Relaxed structures from a DFT study of La on Hf's site in HfZrO4 (Pc); polar orthorhombic phase, Hf and Zr in alternate (001) planes

They can include metastable forms, forms that only their symmetry keeps from distorting, and reference structures, such as a clean host or a free molecule. Many lattices were held, and may come from another functional. Learned potentials proposed many of the starting structures, and made any amorphous part.

A supercell with the defect (23 Hf, 1 La, 96 O and 24 Zr atoms, charge +1, net moment 2 μB), relaxed in HSE06:
144
Lattice="-5.2731 -10.1022 5.0861 -5.25 5.0511 -10.1482 5.2808 -5.0511 -10.1641" pbc="T T T"
Zr -0.132 -1.2 -17.748
O -1.355 -4.866 -16.504
O -1.387 0.191 -16.462
O -0.703 -2.194 -15.939
Hf -2.426 -6.084 -15.176
Hf 0.215 -3.867 -15.244
Hf -2.433 -1.172 -15.214
O -1.173 -4.839 -13.967
O -3.813 -0.173 -13.966
O -1.183 0.186 -13.955
O -3.834 -5.208 -13.944
O -1.901 -7.198 -13.412
O -4.548 -2.865 -13.413
O 0.72 -2.868 -13.437
O -1.921 -2.164 -13.405
O -4.469 -7.856 -13.17
Zr -0.143 -6.247 -12.685
Zr 2.469 -3.878 -12.727
Zr -0.144 -1.178 -12.69
Zr -2.771 1.186 -12.673
Zr -2.754 -8.897 -12.634
Zr -5.44 -6.198 -12.628
Zr -2.773 -3.838 -12.647
O 3.768 -4.962 -11.494
O -4.03 -10.296 -11.376
O -1.387 -9.931 -11.397
O -4.038 -5.224 -11.384
O 1.199 -5.217 -11.419
O -1.41 -4.868 -11.409
O -4.023 -0.183 -11.411
O -1.392 0.185 -11.405
O -0.713 -7.242 -10.873
O -3.343 -2.852 -10.858
O 1.983 -2.867 -10.877
O -5.971 -2.196 -10.886
O -0.7 -2.199 -10.879
O -5.983 -7.233 -10.83
O -3.32 2.17 -10.834
O -3.3 -7.948 -10.748
Hf 0.194 -8.912 -10.182
Hf 2.798 -6.247 -10.152
Hf 0.184 -3.882 -10.154
Hf -2.431 -1.171 -10.15
Hf -5.066 1.194 -10.154
Hf -2.457 -11.28 -10.142
Hf -5.08 -8.931 -10.148
Hf -2.447 -6.221 -10.134
Hf -5.078 -3.864 -10.131
O -3.835 -10.298 -8.863
O -1.214 -9.88 -8.905
O 1.401 -5.252 -8.897
O -3.83 -5.232 -8.873
O -6.453 -4.879 -8.88
O -1.196 -4.864 -8.89
O -3.833 -0.197 -8.893
O -6.458 0.179 -8.908
O -1.202 0.172 -8.887
O 3.97 -4.971 -8.819
O -1.894 -12.281 -8.351
O 0.706 -7.936 -8.362
O 3.347 -7.284 -8.364
O 0.741 -2.849 -8.383
O -7.148 -2.187 -8.393
O -1.923 -2.187 -8.352
O -4.564 -7.947 -8.309
O -7.191 -7.222 -8.324
O -1.934 -7.207 -8.313
O -4.552 -2.873 -8.343
O -4.561 2.156 -8.326
Zr -0.108 -11.225 -7.751
Zr -5.401 -1.153 -7.682
Zr -2.824 -8.894 -7.629
Zr 2.484 -8.916 -7.615
Zr -5.413 -6.241 -7.601
Zr -0.152 -6.243 -7.618
Zr -7.979 -3.906 -7.65
Zr -2.778 -3.871 -7.605
Zr 2.472 -3.905 -7.62
Zr -0.164 -1.191 -7.6
Zr -2.783 1.179 -7.614
O 1.249 -10.265 -6.355
O -9.168 -5.309 -6.391
O -4.051 -10.285 -6.307
O -1.383 -9.932 -6.307
O -3.997 -5.281 -6.326
O 1.228 -5.245 -6.338
O -6.597 -4.86 -6.327
O -1.396 -4.875 -6.334
O -4.057 -0.216 -6.333
O -1.415 0.18 -6.331
O -0.73 -11.852 -5.827
O -3.331 -7.946 -5.777
O 1.925 -7.914 -5.783
O -0.715 -7.276 -5.8
O -5.975 -7.238 -5.78
O -3.414 -2.853 -5.8
O 1.903 -2.853 -5.823
O -8.276 -2.773 -5.85
O -6.033 -2.238 -5.783
O -0.745 -2.219 -5.815
O -3.342 2.179 -5.79
La 0.118 -13.868 -5.064
Hf -5.105 -8.91 -5.053
Hf -7.718 -6.215 -5.057
Hf -2.43 -6.249 -5.075
Hf 0.185 -3.88 -5.074
Hf -2.453 -1.19 -5.071
Hf -2.575 -11.246 -5.005
Hf 0.193 -8.925 -5.046
Hf -5.044 -3.981 -5.04
O -3.87 -10.263 -3.765
O -1.247 -9.894 -3.786
O -3.823 -5.245 -3.817
O -6.453 -4.889 -3.789
O -1.193 -4.881 -3.826
O -3.84 -0.195 -3.82
O -1.2 0.171 -3.825
O -9.053 -5.26 -3.73
O -1.87 -12.349 -3.344
O -4.564 -7.917 -3.256
O -1.935 -7.213 -3.253
O -4.562 -2.881 -3.278
O 0.71 -2.869 -3.276
O -1.917 -2.202 -3.301
O -7.185 -7.254 -3.244
Zr -2.798 -8.891 -2.503
Zr -5.43 -6.249 -2.5
Zr -0.148 -6.222 -2.539
Zr -2.779 -3.869 -2.544
Zr -0.146 -1.184 -2.529
O -4.036 -5.233 -1.268
O -1.399 -4.855 -1.272
O -4.067 -10.282 -1.249
O -1.439 -9.918 -1.229
O -3.369 -7.905 -0.686
O -5.979 -7.235 -0.667
O -3.364 -2.859 -0.742
O -0.709 -2.184 -0.712
Hf -2.477 -11.296 0.016
Hf -5.101 -8.942 0.021
Hf -2.435 -6.224 -0.023
O -3.845 -10.269 1.239
O -3.837 -5.235 1.237
O -4.567 -7.947 1.913
